Relaxed surfaces of Ni3SbIn2 (P3m1)

Miller indices refer to the conventional cell with roughly a = 5.3 Å, c = 25.5 Å. A slab's termination, or an adsorbate's site, needn't be the most stable one. Unless it was free, the lattice is the bulk crystal's, which may come from another functional.

A (0001) slab (12 In, 18 Ni and 6 Sb atoms), relaxed in r2SCAN with the first 24 atoms held:
36
Lattice="5.2809 0 0 -2.6405 4.5734 0 0 0 38.2393" pbc="T T F"
In 2.64 1.524 11.379
In 0 3.049 11.366
In 0 0 13.419
Ni -1.312 2.291 13.525
Ni 1.312 2.291 13.525
Ni 0 4.564 13.525
In 2.64 1.524 15.637
Sb 0 3.049 15.637
Ni -1.311 2.292 17.746
Ni 1.311 2.292 17.746
Ni 0 4.563 17.746
In 0 0 17.845
In 2.64 1.524 19.892
In 0 3.049 19.91
In 0 0 22.052
Ni 2.64 0.004 22.056
Ni 1.324 2.285 22.056
Ni 3.957 2.285 22.056
In 2.64 1.524 24.211
In 0 3.049 24.204
In 0 0 26.191
Ni -1.32 2.287 26.391
Ni 1.32 2.287 26.391
Ni 0 4.573 26.391
Sb 2.64 1.524 7.13
Sb 0 3.049 7.139
Ni 2.64 0.003 9.201
Ni 1.323 2.285 9.201
Ni 3.958 2.285 9.201
In 0 0 9.324
Sb 2.64 1.524 28.416
Sb 0 3.049 28.417
Ni 2.64 0 30.418
Ni -1.321 2.287 30.418
Ni 1.321 2.287 30.418
Sb 0 0 31.021

A (0001) slab with H added as an adsorbate (1 H, 12 In, 18 Ni and 6 Sb atoms), relaxed in r2SCAN with the first 30 atoms held:
37
Lattice="5.2809 0 0 -2.6405 4.5734 0 0 0 38.2393" pbc="T T F"
Sb 2.64 1.524 5.88
Sb 0 3.049 5.889
Ni 2.64 0.003 7.951
Ni 1.323 2.285 7.951
Ni 3.958 2.285 7.951
In 0 0 8.074
In 2.64 1.524 10.129
In 0 3.049 10.116
In 0 0 12.169
Ni -1.312 2.291 12.275
Ni 1.312 2.291 12.275
Ni 0 4.564 12.275
In 2.64 1.524 14.387
Sb 0 3.049 14.387
Ni -1.311 2.292 16.496
Ni 1.311 2.292 16.496
Ni 0 4.563 16.496
In 0 0 16.595
In 2.64 1.524 18.642
In 0 3.049 18.66
In 0 0 20.802
Ni 2.64 0.004 20.806
Ni 1.324 2.285 20.806
Ni 3.957 2.285 20.806
In 2.64 1.524 22.961
In 0 3.049 22.954
In 0 0 24.941
Ni -1.32 2.287 25.141
Ni 1.32 2.287 25.141
Ni 0 4.573 25.141
Sb 2.639 1.524 27.148
Sb 0.001 3.05 27.192
Ni 2.641 0.026 29.222
Ni 1.343 2.274 29.222
Ni 3.938 2.274 29.22
Sb 0 0 29.81
H 2.64 1.524 30.006

A (0001) slab with S added as an adsorbate (12 In, 18 Ni, 1 S and 6 Sb atoms), relaxed in r2SCAN with the first 30 atoms held:
37
Lattice="5.2809 0 0 -2.6405 4.5734 0 0 0 38.2393" pbc="T T F"
Sb 2.64 1.524 5.88
Sb 0 3.049 5.889
Ni 2.64 0.003 7.951
Ni 1.323 2.285 7.951
Ni 3.958 2.285 7.951
In 0 0 8.074
In 2.64 1.524 10.129
In 0 3.049 10.116
In 0 0 12.169
Ni -1.312 2.291 12.275
Ni 1.312 2.291 12.275
Ni 0 4.564 12.275
In 2.64 1.524 14.387
Sb 0 3.049 14.387
Ni -1.311 2.292 16.496
Ni 1.311 2.292 16.496
Ni 0 4.563 16.496
In 0 0 16.595
In 2.64 1.524 18.642
In 0 3.049 18.66
In 0 0 20.802
Ni 2.64 0.004 20.806
Ni 1.324 2.285 20.806
Ni 3.957 2.285 20.806
In 2.64 1.524 22.961
In 0 3.049 22.954
In 0 0 24.941
Ni -1.32 2.287 25.141
Ni 1.32 2.287 25.141
Ni 0 4.573 25.141
Sb 2.641 1.536 27.193
Sb 0 3.017 27.154
Ni 0.001 4.541 29.085
Ni 1.286 2.221 29.281
Ni 3.998 2.221 29.282
Sb 2.642 4.407 29.697
S 0.002 1.853 31.066

A (0001) slab (12 In, 18 Ni and 6 Sb atoms), relaxed in HSE06+D4 with the first 30 atoms held:
36
Lattice="5.2809 0 0 -2.6405 4.5734 0 0 0 38.2393" pbc="T T F"
Sb 2.64 1.524 5.88
Sb 0 3.049 5.889
Ni 2.64 0.003 7.951
Ni 1.323 2.285 7.951
Ni 3.958 2.285 7.951
In 0 0 8.074
In 2.64 1.524 10.129
In 0 3.049 10.116
In 0 0 12.169
Ni -1.312 2.291 12.275
Ni 1.312 2.291 12.275
Ni 0 4.564 12.275
In 2.64 1.524 14.387
Sb 0 3.049 14.387
Ni -1.311 2.292 16.496
Ni 1.311 2.292 16.496
Ni 0 4.563 16.496
In 0 0 16.595
In 2.64 1.524 18.642
In 0 3.049 18.66
In 0 0 20.802
Ni 2.64 0.004 20.806
Ni 1.324 2.285 20.806
Ni 3.957 2.285 20.806
In 2.64 1.524 22.961
In 0 3.049 22.954
In 0 0 24.941
Ni -1.32 2.287 25.141
Ni 1.32 2.287 25.141
Ni 0 4.573 25.141
Sb 2.64 1.524 27.096
Sb 0 3.049 27.099
Ni 2.64 0.001 29.037
Ni 1.321 2.286 29.037
Ni 3.96 2.286 29.037
Sb 0 0 29.505
